Relaxed structures from a DFT study of Hf(NMe2)4 adsorbed on hydroxylated monoclinic HfO2(001), with 7.6 bridging OH per nm²

They can include metastable forms and reference structures, such as a clean host or a free molecule. Learned potentials proposed many of the starting structures, and made any amorphous part.

A slab (C8H40Hf33N4O72), relaxed in r2SCAN+rVV10 with the first 36 atoms held:
157
Lattice="10.179 0 0 0 10.3684 0 0 0 35" pbc="T T F"
H 3.292 1.962 5
H 8.381 1.962 5.001
H 3.289 7.146 5
H 8.379 7.145 5
O 3.831 1.323 5.473
O 8.92 1.323 5.473
O 3.829 6.508 5.472
O 8.919 6.507 5.472
H 0.565 0.193 5.641
H 5.654 0.192 5.641
H 0.564 5.377 5.64
H 5.653 5.374 5.643
O 4.339 3.885 5.775
O 9.429 3.885 5.775
O 4.34 9.069 5.774
O 9.429 9.069 5.774
O 1.188 0.791 6.1
O 6.277 0.791 6.099
O 1.187 5.975 6.099
O 6.276 5.973 6.1
Hf 2.993 4.966 6.691
Hf 8.083 4.966 6.691
Hf 2.994 10.15 6.691
Hf 8.083 10.15 6.691
Hf 5.069 2.405 6.925
Hf 10.159 2.406 6.925
Hf 5.069 7.59 6.924
Hf 10.158 7.59 6.924
O 1.733 3.438 7.218
O 6.823 3.437 7.218
O 1.733 8.621 7.218
O 6.823 8.621 7.218
O 3.591 1.225 8.029
O 8.681 1.225 8.029
O 3.591 6.409 8.028
O 8.681 6.409 8.028
O 4.034 3.886 8.303
O 9.125 3.886 8.302
O 4.039 9.075 8.31
O 9.128 9.075 8.315
O 5.895 1.66 8.848
O 0.809 6.838 8.841
O 5.894 6.844 8.849
O 0.805 1.655 8.851
Hf 2.469 2.765 9.198
Hf 7.56 2.764 9.197
Hf 2.459 7.967 9.2
Hf 7.548 7.966 9.204
Hf 4.692 5.396 9.646
Hf 9.787 5.397 9.642
Hf 4.713 0.212 9.661
Hf 9.799 0.212 9.67
O 1.302 4.261 9.925
O 6.392 4.262 9.92
O 1.322 9.477 9.931
O 6.425 9.493 9.92
O 3.132 1.321 10.613
O 8.212 1.322 10.628
O 3.124 6.515 10.588
O 8.216 6.509 10.583
O 3.615 3.819 10.858
O 8.709 3.818 10.853
O 3.637 9.027 10.864
O 8.724 9.028 10.882
O 5.417 6.03 11.533
O 0.343 6.05 11.525
O 0.345 0.872 11.583
O 5.44 0.864 11.578
Hf 2.046 4.931 11.795
Hf 7.138 4.941 11.78
Hf 2.083 10.141 11.846
Hf 7.164 10.136 11.847
Hf 4.291 7.59 12.234
Hf 9.4 7.589 12.245
Hf 4.253 2.376 12.279
Hf 9.347 2.387 12.282
O 6.068 8.54 12.454
O 0.942 8.601 12.516
O 0.836 3.489 12.613
O 5.936 3.486 12.612
O 7.822 6.448 13.129
O 2.726 6.45 13.139
O 2.686 1.291 13.208
O 7.768 1.282 13.251
O 3.153 3.947 13.398
O 8.24 3.95 13.386
O 3.221 9.155 13.447
O 8.329 9.143 13.493
O 5.009 6.934 14.223
O 10.112 6.931 14.222
O 4.925 1.835 14.308
O 9.994 1.831 14.341
Hf 6.781 7.892 14.411
Hf 1.659 2.752 14.528
Hf 6.715 2.774 14.486
Hf 1.726 7.913 14.452
Hf 3.751 5.388 14.742
Hf 8.862 5.391 14.724
Hf 8.892 0.228 14.933
O 5.628 9.6 14.875
Hf 3.76 0.242 14.97
O 0.539 9.587 15.063
H 6.184 10.332 15.222
O 0.473 4.411 15.338
O 5.601 4.445 15.318
H 1.117 10.232 15.543
O 2.225 1.261 15.729
H 1.112 5.038 15.742
H 6.234 5.098 15.692
O 2.405 6.443 15.685
O 7.531 6.455 15.675
O 7.234 1.206 15.787
O 2.91 3.843 15.918
O 8.041 3.776 15.907
O 2.887 8.949 15.956
O 7.771 9.002 16.041
H 8.772 3.176 16.098
H 3.456 3.24 16.429
H 3.246 8.287 16.55
H 8.195 8.275 16.515
H 5.092 2.672 16.985
N 4.803 0.571 17.23
N 9.311 0.402 17.251
H 5.672 7.793 17.331
H 0.774 1.748 17.412
H 9.359 2.523 17.504
H 9.755 8.693 17.538
C 4.554 1.965 17.625
H 3.473 2.161 17.605
H 0.974 9.756 17.598
Hf 7.071 0.199 17.698
C 9.926 1.634 17.771
C 10.092 9.68 17.859
H 7.438 3.198 18.093
H 6.848 6.749 18.122
H 4.18 9.102 18.135
H 2.986 0.039 18.204
C 6.186 7.611 18.282
C 4.056 10.175 18.254
H 4.873 2.16 18.654
N 6.909 8.787 18.717
H 9.946 1.617 18.87
H 5.422 7.316 19.019
H 10.024 9.716 18.954
C 7.312 2.909 19.139
H 4.404 0.064 19.265
N 7.079 1.482 19.286
H 6.459 3.484 19.53
H 8.203 3.239 19.693
H 8.371 7.659 19.75
C 7.658 8.481 19.92
H 8.229 9.344 20.266
C 6.718 1.188 20.66
H 6.995 8.169 20.743
H 6.424 0.147 20.779
H 5.867 1.811 20.977
H 7.544 1.399 21.356

A slab (C8H40Hf33N4O72), relaxed in r2SCAN+rVV10 with the first 36 atoms held:
157
Lattice="10.179 0 0 0 10.3684 0 0 0 35" pbc="T T F"
H 3.292 1.962 5
H 8.381 1.962 5.001
H 3.289 7.146 5
H 8.379 7.145 5
O 3.831 1.323 5.473
O 8.92 1.323 5.473
O 3.829 6.508 5.472
O 8.919 6.507 5.472
H 0.565 0.193 5.641
H 5.654 0.192 5.641
H 0.564 5.377 5.64
H 5.653 5.374 5.643
O 4.339 3.885 5.775
O 9.429 3.885 5.775
O 4.34 9.069 5.774
O 9.429 9.069 5.774
O 1.188 0.791 6.1
O 6.277 0.791 6.099
O 1.187 5.975 6.099
O 6.276 5.973 6.1
Hf 2.993 4.966 6.691
Hf 8.083 4.966 6.691
Hf 2.994 10.15 6.691
Hf 8.083 10.15 6.691
Hf 5.069 2.405 6.925
Hf 10.159 2.406 6.925
Hf 5.069 7.59 6.924
Hf 10.158 7.59 6.924
O 1.733 3.438 7.218
O 6.823 3.437 7.218
O 1.733 8.621 7.218
O 6.823 8.621 7.218
O 3.591 1.225 8.029
O 8.681 1.225 8.029
O 3.591 6.409 8.028
O 8.681 6.409 8.028
O 4.039 3.891 8.315
O 9.128 3.891 8.31
O 4.036 9.07 8.301
O 9.123 9.07 8.304
O 5.9 1.653 8.84
O 0.804 6.847 8.848
O 0.804 1.662 8.852
O 5.895 6.839 8.851
Hf 2.46 2.783 9.205
Hf 7.548 2.783 9.201
Hf 2.47 7.95 9.195
Hf 7.559 7.949 9.198
Hf 4.698 0.213 9.642
Hf 9.781 0.213 9.647
Hf 4.71 5.396 9.67
Hf 9.803 5.396 9.659
O 1.339 4.311 9.916
O 6.41 4.291 9.934
O 6.392 9.444 9.927
O 1.305 9.452 9.916
O 3.128 1.326 10.585
O 8.213 1.333 10.589
O 3.124 6.508 10.626
O 8.222 6.505 10.612
O 3.637 3.843 10.883
O 8.726 3.846 10.865
O 3.62 9.004 10.851
O 8.704 9.005 10.859
O 0.324 0.845 11.539
O 5.436 0.867 11.524
O 0.352 6.043 11.573
O 5.434 6.057 11.584
Hf 2.078 4.952 11.845
Hf 7.172 4.957 11.849
Hf 2.049 10.128 11.78
Hf 7.137 10.114 11.796
Hf 4.312 2.403 12.247
Hf 9.382 2.414 12.234
Hf 4.254 7.572 12.28
Hf 9.346 7.555 12.275
O 0.984 3.355 12.447
O 6.033 3.415 12.523
O 0.853 8.663 12.597
O 5.928 8.674 12.614
O 2.733 1.266 13.131
O 7.817 1.265 13.14
O 2.68 6.466 13.246
O 7.772 6.482 13.204
O 3.151 9.136 13.382
O 8.255 9.124 13.407
O 3.241 3.958 13.495
O 8.307 3.976 13.452
O 5.032 1.735 14.226
O 10.092 1.773 14.222
O 4.897 7.02 14.337
O 10.017 7.012 14.293
Hf 1.693 2.716 14.411
Hf 6.819 2.731 14.458
Hf 6.745 7.924 14.519
Hf 1.62 7.962 14.479
Hf 3.767 0.206 14.727
Hf 8.856 0.207 14.722
O 0.537 4.42 14.864
Hf 3.802 5.412 14.934
Hf 8.848 5.436 14.986
O 5.623 4.395 15.069
H 1.093 5.153 15.207
O 0.539 9.661 15.272
O 5.555 9.597 15.355
H 6.209 5.065 15.517
H 6.207 10.28 15.637
O 7.502 1.242 15.693
O 2.438 1.277 15.678
O 7.262 6.408 15.713
H 1.169 10.316 15.65
O 2.143 6.396 15.778
O 2.953 8.958 15.903
O 8.038 8.992 15.863
O 2.672 3.827 16.043
O 7.985 3.755 15.96
H 3.682 8.355 16.089
H 3.096 3.107 16.527
H 8.357 3.096 16.549
H 7.81 9.064 16.791
H 10.12 7.876 16.878
N 9.874 5.773 17.201
H 0.58 2.625 17.347
N 4.21 5.598 17.256
H 5.852 6.938 17.43
H 4.65 3.521 17.547
H 8.54 7.373 17.483
H 4.259 7.719 17.508
H 6.051 4.58 17.596
C 9.614 7.183 17.551
Hf 1.96 5.417 17.692
C 4.822 6.829 17.781
C 4.992 4.508 17.863
H 1.767 1.599 18.145
H 2.323 8.419 18.058
H 9.257 3.955 18.15
C 9.131 5.031 18.243
H 8.061 5.26 18.189
C 1.096 2.455 18.298
H 9.931 7.4 18.576
N 1.804 3.643 18.724
H 4.833 6.812 18.88
H 0.336 2.157 19.039
H 4.928 4.547 18.959
C 2.19 8.141 19.105
H 9.479 5.315 19.246
N 1.957 6.715 19.266
H 1.333 8.718 19.484
H 3.076 8.477 19.664
H 3.27 2.543 19.783
C 2.549 3.362 19.936
H 3.112 4.236 20.269
C 1.582 6.436 20.638
H 1.886 3.059 20.761
H 1.291 5.395 20.767
H 0.724 7.059 20.937
H 2.398 6.66 21.342

A slab (C8H40Hf33N4O72), relaxed in r2SCAN+rVV10 with the first 36 atoms held:
157
Lattice="10.179 0 0 0 10.3684 0 0 0 35" pbc="T T F"
H 3.292 1.962 5
H 8.381 1.962 5.001
H 3.289 7.146 5
H 8.379 7.145 5
O 3.831 1.323 5.473
O 8.92 1.323 5.473
O 3.829 6.508 5.472
O 8.919 6.507 5.472
H 0.565 0.193 5.641
H 5.654 0.192 5.641
H 0.564 5.377 5.64
H 5.653 5.374 5.643
O 4.339 3.885 5.775
O 9.429 3.885 5.775
O 4.34 9.069 5.774
O 9.429 9.069 5.774
O 1.188 0.791 6.1
O 6.277 0.791 6.099
O 1.187 5.975 6.099
O 6.276 5.973 6.1
Hf 2.993 4.966 6.691
Hf 8.083 4.966 6.691
Hf 2.994 10.15 6.691
Hf 8.083 10.15 6.691
Hf 5.069 2.405 6.925
Hf 10.159 2.406 6.925
Hf 5.069 7.59 6.924
Hf 10.158 7.59 6.924
O 1.733 3.438 7.218
O 6.823 3.437 7.218
O 1.733 8.621 7.218
O 6.823 8.621 7.218
O 3.591 1.225 8.029
O 8.681 1.225 8.029
O 3.591 6.409 8.028
O 8.681 6.409 8.028
O 4.034 3.886 8.305
O 9.125 3.886 8.304
O 4.04 9.074 8.309
O 9.126 9.073 8.318
O 0.806 1.654 8.848
O 5.897 1.659 8.846
O 0.81 6.838 8.839
O 5.895 6.843 8.848
Hf 2.468 2.766 9.197
Hf 7.56 2.766 9.198
Hf 2.46 7.965 9.2
Hf 7.547 7.966 9.207
Hf 4.692 5.397 9.647
Hf 9.786 5.4 9.644
Hf 4.715 0.212 9.658
Hf 9.799 0.212 9.668
O 1.302 4.265 9.924
O 6.392 4.265 9.922
O 1.321 9.472 9.931
O 6.425 9.489 9.925
O 3.136 1.322 10.607
O 8.214 1.324 10.625
O 3.126 6.517 10.589
O 8.216 6.514 10.588
O 3.614 3.824 10.86
O 8.708 3.825 10.857
O 3.64 9.028 10.864
O 8.724 9.033 10.894
O 5.421 6.036 11.534
O 0.344 6.057 11.527
O 0.351 0.874 11.568
O 5.444 0.865 11.571
Hf 2.046 4.933 11.796
Hf 7.141 4.945 11.785
Hf 2.083 10.14 11.841
Hf 7.163 10.135 11.854
Hf 4.297 7.595 12.238
Hf 4.255 2.373 12.271
Hf 9.35 2.381 12.274
Hf 9.396 7.59 12.255
O 6.07 8.545 12.47
O 0.935 8.609 12.527
O 0.842 3.488 12.6
O 5.939 3.493 12.605
O 7.818 6.445 13.142
O 2.728 6.452 13.14
O 2.687 1.297 13.19
O 7.764 1.286 13.243
O 3.161 3.939 13.409
O 8.25 3.94 13.402
O 3.217 9.159 13.445
O 8.322 9.138 13.524
O 5.01 6.938 14.228
O 10.112 6.927 14.223
O 4.925 1.825 14.284
O 10.012 1.805 14.286
Hf 6.782 7.901 14.443
Hf 1.652 2.736 14.512
Hf 6.704 2.777 14.474
Hf 1.721 7.916 14.455
Hf 3.749 5.388 14.731
Hf 8.87 5.381 14.724
Hf 8.893 0.252 14.94
O 5.626 9.589 14.896
Hf 3.76 0.244 14.964
O 0.513 9.555 15.094
H 6.178 10.335 15.225
O 0.488 4.434 15.316
O 5.582 4.461 15.313
H 1.107 10.22 15.535
H 1.139 5.123 15.594
H 6.231 5.141 15.601
O 2.182 1.208 15.692
O 2.388 6.42 15.693
O 7.544 6.467 15.695
O 7.195 1.207 15.764
O 2.944 3.792 15.874
O 8.023 3.778 15.861
O 2.895 8.93 15.937
O 7.762 9.041 16.116
H 8.312 8.354 16.51
H 3.261 8.296 16.555
H 2.69 3.863 16.796
H 7.774 3.877 16.784
H 9.421 2.598 16.988
H 4.809 2.67 16.953
N 9.309 0.495 17.195
N 4.783 0.558 17.217
H 0.786 1.805 17.32
C 9.896 1.798 17.551
C 4.399 1.92 17.63
H 3.31 2.018 17.602
H 0.974 9.889 17.62
Hf 7.062 0.296 17.683
H 9.75 8.831 17.701
H 7.661 7.313 17.809
C 10.097 9.846 17.905
H 6.481 3.402 18.06
H 4.396 9.011 18.076
H 3.015 10.14 18.107
C 4.103 10.057 18.197
H 9.785 2.006 18.62
H 4.728 2.134 18.656
C 7.319 7.596 18.801
H 8.022 3.724 18.912
N 6.993 9.001 18.927
C 7.062 3.179 18.957
H 6.437 6.966 19.006
H 10.038 9.996 18.992
N 7.267 1.756 19.126
H 4.359 10.347 19.224
H 8.089 7.299 19.532
H 6.5 3.611 19.799
C 6.414 9.179 20.254
C 7.97 1.536 20.38
H 5.52 8.55 20.379
H 6.118 10.211 20.438
H 8.305 0.504 20.475
H 8.857 2.181 20.458
H 7.125 8.887 21.043
H 7.331 1.769 21.246

A slab (C8H40Hf33N4O72), relaxed in r2SCAN+rVV10 with the first 36 atoms held:
157
Lattice="10.179 0 0 0 10.3684 0 0 0 35" pbc="T T F"
H 3.292 1.962 5
H 8.381 1.962 5.001
H 3.289 7.146 5
H 8.379 7.145 5
O 3.831 1.323 5.473
O 8.92 1.323 5.473
O 3.829 6.508 5.472
O 8.919 6.507 5.472
H 0.565 0.193 5.641
H 5.654 0.192 5.641
H 0.564 5.377 5.64
H 5.653 5.374 5.643
O 4.339 3.885 5.775
O 9.429 3.885 5.775
O 4.34 9.069 5.774
O 9.429 9.069 5.774
O 1.188 0.791 6.1
O 6.277 0.791 6.099
O 1.187 5.975 6.099
O 6.276 5.973 6.1
Hf 2.993 4.966 6.691
Hf 8.083 4.966 6.691
Hf 2.994 10.15 6.691
Hf 8.083 10.15 6.691
Hf 5.069 2.405 6.925
Hf 10.159 2.406 6.925
Hf 5.069 7.59 6.924
Hf 10.158 7.59 6.924
O 1.733 3.438 7.218
O 6.823 3.437 7.218
O 1.733 8.621 7.218
O 6.823 8.621 7.218
O 3.591 1.225 8.029
O 8.681 1.225 8.029
O 3.591 6.409 8.028
O 8.681 6.409 8.028
O 4.035 3.884 8.304
O 9.122 3.886 8.308
O 4.041 9.073 8.309
O 9.121 9.074 8.322
O 5.907 1.642 8.836
O 0.805 1.657 8.848
O 0.809 6.84 8.841
O 5.905 6.829 8.827
Hf 2.467 2.768 9.198
Hf 7.557 2.766 9.201
Hf 2.462 7.964 9.2
Hf 7.545 7.963 9.206
Hf 4.697 5.4 9.642
Hf 9.786 5.402 9.646
Hf 4.714 0.212 9.66
Hf 9.794 0.217 9.668
O 6.383 4.248 9.937
O 1.304 4.268 9.923
O 1.318 9.475 9.922
O 6.405 9.459 9.957
O 3.138 1.324 10.604
O 8.212 1.329 10.63
O 3.129 6.51 10.588
O 8.218 6.519 10.588
O 3.619 3.831 10.863
O 8.706 3.832 10.867
O 3.636 9.022 10.864
O 8.714 9.04 10.905
O 0.341 6.058 11.531
O 5.458 6.085 11.494
O 0.351 0.877 11.563
O 5.458 0.897 11.555
Hf 2.045 4.937 11.797
Hf 7.142 4.945 11.796
Hf 2.076 10.135 11.824
Hf 7.161 10.141 11.866
Hf 4.297 7.575 12.245
Hf 4.263 2.386 12.271
Hf 9.356 2.385 12.283
Hf 9.389 7.592 12.259
O 0.928 8.614 12.517
O 0.848 3.483 12.591
O 5.919 3.533 12.644
O 6.005 8.638 12.572
O 7.811 6.449 13.146
O 2.725 6.453 13.14
O 2.699 1.283 13.183
O 7.762 1.29 13.26
O 3.149 3.939 13.411
O 8.251 3.939 13.418
O 3.211 9.142 13.433
O 8.303 9.139 13.54
O 5.056 6.835 14.184
O 10.106 6.947 14.218
O 4.959 1.784 14.274
O 10.026 1.81 14.286
Hf 1.652 2.757 14.523
Hf 6.721 2.775 14.508
Hf 1.709 7.921 14.454
Hf 6.775 7.917 14.484
Hf 8.868 5.408 14.727
Hf 3.741 5.376 14.757
Hf 3.741 0.23 14.876
Hf 8.865 0.276 14.95
O 5.474 9.389 15.128
O 0.489 9.564 15.07
O 0.506 4.456 15.268
O 5.541 4.396 15.405
H 1.062 10.157 15.601
O 2.287 1.267 15.699
H 1.135 5.083 15.688
H 6.188 5.071 15.694
O 2.413 6.463 15.688
O 7.576 6.52 15.72
O 7.276 1.301 15.84
O 8.025 3.843 15.878
O 2.891 3.833 15.954
O 2.803 8.996 15.965
H 5.665 9.827 15.982
O 7.779 9.112 16.158
H 3.426 3.204 16.444
H 3.288 8.331 16.459
H 8.312 8.402 16.536
H 7.808 3.912 16.811
H 9.501 2.676 16.959
H 4.99 2.547 17.081
N 9.433 0.573 17.191
H 0.891 1.915 17.244
N 4.957 0.446 17.317
C 10.011 1.892 17.511
H 1.124 10.014 17.6
C 4.532 1.79 17.726
H 3.438 1.874 17.663
H 9.927 8.92 17.667
Hf 7.251 0.432 17.77
C 0.071 9.939 17.889
H 7.971 7.46 17.957
H 6.472 3.553 18.105
H 4.606 8.859 18.067
H 3.203 9.952 18.157
C 4.291 9.89 18.25
H 9.942 2.111 18.582
H 4.811 2.022 18.764
H 8.022 3.976 18.89
C 7.626 7.758 18.945
C 7.102 3.369 18.977
N 7.266 9.157 19.039
H 0.015 10.071 18.978
N 7.406 1.965 19.143
H 6.762 7.111 19.169
H 4.537 10.123 19.294
H 8.412 7.499 19.671
H 6.553 3.771 19.843
C 8.164 1.8 20.374
H 9.007 2.504 20.42
C 6.723 9.365 20.376
H 6.372 0.019 20.521
H 8.574 0.793 20.459
H 5.869 8.695 20.559
H 7.472 9.153 21.154
H 7.541 1.989 21.261

A slab (C8H40Hf33N4O72), relaxed in r2SCAN+rVV10 with the first 36 atoms held:
157
Lattice="10.179 0 0 0 10.3684 0 0 0 35" pbc="T T F"
H 3.292 1.962 5
H 8.381 1.962 5.001
H 3.289 7.146 5
H 8.379 7.145 5
O 3.831 1.323 5.473
O 8.92 1.323 5.473
O 3.829 6.508 5.472
O 8.919 6.507 5.472
H 0.565 0.193 5.641
H 5.654 0.192 5.641
H 0.564 5.377 5.64
H 5.653 5.374 5.643
O 4.339 3.885 5.775
O 9.429 3.885 5.775
O 4.34 9.069 5.774
O 9.429 9.069 5.774
O 1.188 0.791 6.1
O 6.277 0.791 6.099
O 1.187 5.975 6.099
O 6.276 5.973 6.1
Hf 2.993 4.966 6.691
Hf 8.083 4.966 6.691
Hf 2.994 10.15 6.691
Hf 8.083 10.15 6.691
Hf 5.069 2.405 6.925
Hf 10.159 2.406 6.925
Hf 5.069 7.59 6.924
Hf 10.158 7.59 6.924
O 1.733 3.438 7.218
O 6.823 3.437 7.218
O 1.733 8.621 7.218
O 6.823 8.621 7.218
O 3.591 1.225 8.029
O 8.681 1.225 8.029
O 3.591 6.409 8.028
O 8.681 6.409 8.028
O 4.035 3.884 8.307
O 9.123 3.887 8.303
O 4.043 9.073 8.305
O 9.115 9.072 8.329
O 5.913 1.634 8.828
O 0.811 6.838 8.838
O 5.908 6.824 8.824
O 0.802 1.655 8.85
Hf 2.466 2.766 9.199
Hf 7.556 2.771 9.199
Hf 2.465 7.96 9.195
Hf 7.542 7.961 9.215
Hf 4.697 5.4 9.645
Hf 9.788 5.402 9.646
Hf 4.714 0.215 9.658
Hf 9.783 0.217 9.667
O 6.377 4.244 9.945
O 1.306 4.271 9.922
O 1.308 9.469 9.912
O 6.394 9.441 9.979
O 3.142 1.323 10.594
O 8.207 1.33 10.628
O 3.127 6.508 10.588
O 8.217 6.516 10.601
O 8.712 3.831 10.845
O 3.623 3.837 10.871
O 3.632 9.018 10.852
O 8.702 9.034 10.933
O 5.474 0.924 11.536
O 0.335 6.053 11.537
O 5.469 6.113 11.492
O 0.347 0.876 11.551
Hf 2.042 4.937 11.798
Hf 7.154 4.961 11.799
Hf 2.053 10.124 11.795
Hf 7.162 10.148 11.876
Hf 4.294 7.576 12.245
Hf 4.288 2.398 12.274
Hf 9.363 2.399 12.27
Hf 9.367 7.562 12.302
O 0.894 8.62 12.524
O 0.874 3.463 12.582
O 5.948 8.718 12.643
O 5.918 3.57 12.658
O 2.718 6.454 13.14
O 2.699 1.274 13.15
O 7.757 6.454 13.192
O 7.797 1.294 13.262
O 3.153 3.936 13.432
O 8.284 3.952 13.362
O 3.18 9.117 13.392
O 8.277 9.142 13.585
O 5.026 6.876 14.211
O 10.093 6.935 14.233
O 4.995 1.752 14.25
O 10.062 1.805 14.289
Hf 1.666 2.766 14.52
Hf 6.776 2.835 14.513
Hf 1.672 7.911 14.453
Hf 6.729 7.97 14.546
Hf 3.75 0.203 14.738
Hf 3.722 5.394 14.766
Hf 8.785 5.364 14.813
Hf 8.875 0.285 14.932
O 0.507 9.58 15.078
O 0.482 4.444 15.254
O 5.449 9.443 15.335
O 5.457 4.373 15.394
H 1.088 10.143 15.623
O 2.439 1.296 15.693
H 1.094 5.083 15.676
O 2.397 6.48 15.702
O 7.311 1.308 15.848
H 6.145 4.917 15.817
O 7.601 6.661 15.769
O 7.876 3.914 15.855
O 2.856 3.852 16.003
O 2.835 9.027 15.955
H 3.447 3.173 16.336
H 3.379 8.325 16.325
O 7.911 9.193 16.28
H 5.614 9.568 16.339
H 8.387 8.389 16.533
H 9.431 2.753 16.865
H 0.898 2.117 17.085
N 9.553 0.662 17.23
H 5.045 2.402 17.231
H 7.284 3.239 17.333
C 10.039 2.04 17.424
H 1.325 10.231 17.508
H 5.142 7.627 17.566
H 0.018 9.056 17.643
Hf 7.447 0.542 17.79
H 4.108 0.618 17.93
C 0.301 10.087 17.866
H 6.844 7.806 17.993
N 5.751 9.624 17.978
C 5.425 2.907 18.122
H 5.134 3.959 18.063
N 6.889 2.758 18.18
C 5.847 8.187 18.207
H 3.678 9.34 18.296
H 10.06 2.345 18.478
C 4.45 10.097 18.463
H 4.974 2.46 19.009
H 0.311 10.2 18.954
H 5.596 7.924 19.244
H 7.074 4.524 19.329
H 8.482 3.447 19.374
C 7.396 3.477 19.36
H 4.452 10.326 19.539
N 7.897 0.331 19.836
H 9.669 1.486 20.004
H 7.017 3.008 20.268
H 6.19 9.546 20.319
C 8.98 0.906 20.612
C 7.044 10.013 20.795
H 9.567 0.124 21.118
H 7.603 9.229 21.33
H 8.599 1.568 21.406
H 6.668 0.338 21.566

A slab (C8H40Hf33N4O72), relaxed in r2SCAN+rVV10 with the first 36 atoms held:
157
Lattice="10.179 0 0 0 10.3684 0 0 0 35" pbc="T T F"
H 3.292 1.962 5
H 8.381 1.962 5.001
H 3.289 7.146 5
H 8.379 7.145 5
O 3.831 1.323 5.473
O 8.92 1.323 5.473
O 3.829 6.508 5.472
O 8.919 6.507 5.472
H 0.565 0.193 5.641
H 5.654 0.192 5.641
H 0.564 5.377 5.64
H 5.653 5.374 5.643
O 4.339 3.885 5.775
O 9.429 3.885 5.775
O 4.34 9.069 5.774
O 9.429 9.069 5.774
O 1.188 0.791 6.1
O 6.277 0.791 6.099
O 1.187 5.975 6.099
O 6.276 5.973 6.1
Hf 2.993 4.966 6.691
Hf 8.083 4.966 6.691
Hf 2.994 10.15 6.691
Hf 8.083 10.15 6.691
Hf 5.069 2.405 6.925
Hf 10.159 2.406 6.925
Hf 5.069 7.59 6.924
Hf 10.158 7.59 6.924
O 1.733 3.438 7.218
O 6.823 3.437 7.218
O 1.733 8.621 7.218
O 6.823 8.621 7.218
O 3.591 1.225 8.029
O 8.681 1.225 8.029
O 3.591 6.409 8.028
O 8.681 6.409 8.028
O 4.044 3.888 8.304
O 9.117 3.89 8.327
O 4.037 9.068 8.303
O 9.12 9.072 8.313
O 5.906 1.642 8.827
O 0.809 1.657 8.844
O 0.8 6.844 8.85
O 5.911 6.823 8.833
Hf 2.467 2.776 9.196
Hf 7.542 2.779 9.21
Hf 2.465 7.952 9.195
Hf 7.555 7.954 9.206
Hf 4.703 0.211 9.643
Hf 9.784 0.222 9.653
Hf 4.715 5.394 9.656
Hf 9.783 5.405 9.668
O 1.31 4.291 9.907
O 6.386 9.428 9.947
O 1.306 9.46 9.92
O 6.402 4.267 9.972
O 3.133 1.321 10.588
O 8.217 1.341 10.591
O 3.146 6.508 10.581
O 8.205 6.519 10.64
O 3.633 3.83 10.847
O 8.708 3.861 10.921
O 3.624 9.02 10.862
O 8.712 9.022 10.883
O 0.332 0.872 11.547
O 5.468 0.899 11.497
O 0.342 6.059 11.557
O 5.465 6.088 11.553
Hf 2.057 4.941 11.792
Hf 2.037 10.119 11.798
Hf 7.155 10.132 11.819
Hf 7.163 4.963 11.879
Hf 4.295 2.373 12.236
Hf 9.365 2.408 12.279
Hf 4.285 7.586 12.257
Hf 9.363 7.579 12.294
O 0.908 3.43 12.52
O 5.974 3.488 12.6
O 0.876 8.637 12.573
O 5.943 8.72 12.662
O 2.713 1.259 13.14
O 2.727 6.455 13.123
O 7.809 1.256 13.153
O 7.776 6.479 13.294
O 3.188 3.916 13.379
O 3.163 9.115 13.416
O 8.27 9.117 13.46
O 8.277 3.97 13.57
O 5.021 1.675 14.195
O 10.089 1.794 14.255
O 4.993 6.97 14.268
O 10.064 6.986 14.281
Hf 1.702 2.733 14.462
Hf 1.688 7.922 14.513
Hf 6.746 7.955 14.542
Hf 6.663 2.879 14.566
Hf 3.805 5.337 14.722
Hf 3.731 0.194 14.761
Hf 8.819 0.282 14.75
Hf 8.9 5.468 14.954
O 0.538 4.402 15.065
O 0.499 9.635 15.208
O 5.453 4.282 15.255
O 5.53 9.588 15.402
H 1.131 5.024 15.54
O 2.408 6.419 15.637
H 6.159 10.299 15.648
O 2.406 1.28 15.696
O 7.51 1.401 15.73
H 1.107 10.254 15.662
O 7.364 6.5 15.93
O 7.987 9.092 15.941
O 2.877 3.825 15.963
O 2.902 8.998 15.982
O 7.917 3.971 16.245
H 3.453 3.136 16.307
H 3.498 8.341 16.353
H 8.415 3.198 16.545
H 7.594 9.29 16.795
H 5.268 4.913 16.864
H 9.589 7.982 16.916
N 9.681 5.885 17.194
H 1.043 7.338 17.157
H 5.082 7.3 17.255
H 1.447 5.072 17.471
C 10.175 7.245 17.46
H 3.542 6.482 17.639
H 0.133 3.915 17.701
N 5.299 5.286 17.833
C 0.43 4.954 17.854
Hf 7.622 5.617 17.874
C 4.595 6.579 17.918
H 7.1 2.401 18.014
H 8.347 8.808 18.418
H 5.096 3.308 18.515
H 3.585 4.245 18.528
H 10.14 7.476 18.535
C 4.663 4.288 18.707
H 8.604 2.031 18.862
C 7.656 2.595 18.931
H 0.462 5.14 18.936
H 4.667 6.962 18.934
N 7.889 4.006 19.143
H 6.725 9.125 19.097
C 7.66 8.551 19.222
N 7.414 7.124 19.274
H 7.093 2.151 19.769
H 4.842 4.541 19.753
H 8.125 8.909 20.153
H 9.521 3.601 20.425
C 8.588 4.186 20.404
C 6.753 6.816 20.534
H 8.854 5.232 20.568
H 6.481 5.762 20.593
H 5.836 7.411 20.666
H 7.979 3.852 21.259
H 7.402 7.044 21.393
